Relaxed surfaces of IO2Eu2 (P-3m1)

Miller indices refer to the conventional cell with roughly a = 4.0 Å, c = 8.0 Å. A slab's termination, or an adsorbate's site, needn't be the most stable one. Unless it was free, the lattice is the bulk crystal's, which may come from another functional.

A (0001) slab (8 Eu, 4 I and 8 O atoms, net moment 52 μB), relaxed in r2SCAN:
20
Lattice="4.0118 0 0 0 6.9486 0 0 0 31.1682" pbc="T T F"
I 0 6.861 7.885
Eu 2.006 1.095 10.214
Eu 0 4.686 10.332
O 0 2.374 10.633
O 2.006 5.747 10.787
O 2.006 1.152 12.565
O 0 4.642 12.642
Eu 0 2.312 13
Eu 2.006 5.798 13.105
I 0 0.023 15.596
I 2.006 3.451 15.573
Eu 0 4.624 18.063
Eu 2.006 1.162 18.168
O 2.006 5.781 18.526
O 0 2.323 18.604
O 0 4.676 20.381
O 2.006 1.1 20.535
Eu 2.006 5.736 20.836
Eu 0 2.38 20.954
I 2.006 3.562 23.283

A (10-11) slab (8 Eu, 4 I and 8 O atoms, net moment 52 μB), relaxed in r2SCAN:
20
Lattice="4.0118 0 0 2.0059 8.5882 0 0 0 26.8114" pbc="T T F"
O 2.006 2.337 8.018
I 4.012 7.152 8.169
Eu 4.012 1.454 8.628
Eu 2.006 4.392 8.813
O 4.012 3.588 9.681
O 4.012 0.864 10.9
I 2.006 5.827 11.79
Eu 4.012 8.581 11.753
Eu 4.012 2.983 11.914
O 2.006 2.102 12.756
O 4.012 8.047 14.056
Eu 2.006 7.166 14.897
I 4.012 4.322 15.021
Eu 2.006 1.568 15.059
O 4.012 0.697 15.911
O 2.006 6.561 17.131
Eu 4.012 5.757 17.998
Eu 4.012 0.106 18.184
I 2.006 2.997 18.642
O 4.012 7.812 18.793

A (10-10) slab (12 Eu, 6 I and 12 O atoms, net moment 78 μB), relaxed in r2SCAN:
30
Lattice="7.8541 0 0 0 8.0235 0 0 0 25.8828" pbc="T T F"
I 6.478 8.012 6.734
Eu 5.232 1.929 8.982
Eu 5.23 6.095 8.998
O 3.062 1.986 9.136
O 3.062 6.038 9.162
Eu 2.592 4.005 10.045
O 4.96 4.007 10.039
Eu 2.523 0.007 10.084
O 4.898 0.007 10.178
I 7.84 2.013 11.076
I 7.843 6.009 11.07
O 2.996 3.995 12.338
O 2.969 0.016 12.398
Eu 5.321 0.011 12.441
Eu 5.336 4.001 12.371
Eu 2.533 6.007 13.442
Eu 2.518 2.016 13.512
O 4.858 2.023 13.545
O 4.885 6.001 13.485
I 0.011 0.008 14.813
I 0.015 4.004 14.806
O 2.956 6.011 15.705
O 2.894 2.011 15.844
Eu 5.263 2.012 15.838
Eu 5.331 6.01 15.799
O 4.792 4.032 16.747
O 4.792 8.003 16.72
Eu 2.622 4.089 16.901
Eu 2.624 7.946 16.885
I 1.376 6.029 19.149

A (11-22) slab (12 Eu, 6 I and 12 O atoms, net moment 78 μB), relaxed in r2SCAN:
30
Lattice="6.9486 0 0 0 8.8193 0 0 0 25.6566" pbc="T T F"
Eu 0.989 1.436 7.922
I 6.835 7.156 7.956
O 5.763 1.837 8.135
O 1.007 3.303 9.057
Eu 5.804 3.843 9.141
Eu 4.642 0.479 9.559
O 2.317 0.84 9.722
I 3.422 6.134 9.938
O 4.642 2.536 10.685
Eu 2.319 2.938 10.845
Eu 1.156 8.339 11.283
O 5.808 8.759 11.512
I 6.942 5.205 11.929
O 1.172 1.597 12.393
Eu 5.817 2.001 12.63
Eu 4.606 7.425 13.026
O 2.302 7.83 13.263
I 3.481 4.222 13.727
O 4.614 0.668 14.144
Eu 2.318 1.088 14.374
Eu 1.155 6.489 14.812
O 5.781 6.891 14.972
I 0.052 3.293 15.718
O 1.157 8.587 15.934
Eu 5.781 0.128 16.098
Eu 4.619 5.584 16.515
O 2.467 6.124 16.6
O 4.66 7.59 17.521
I 3.588 2.271 17.7
Eu 2.485 7.991 17.734
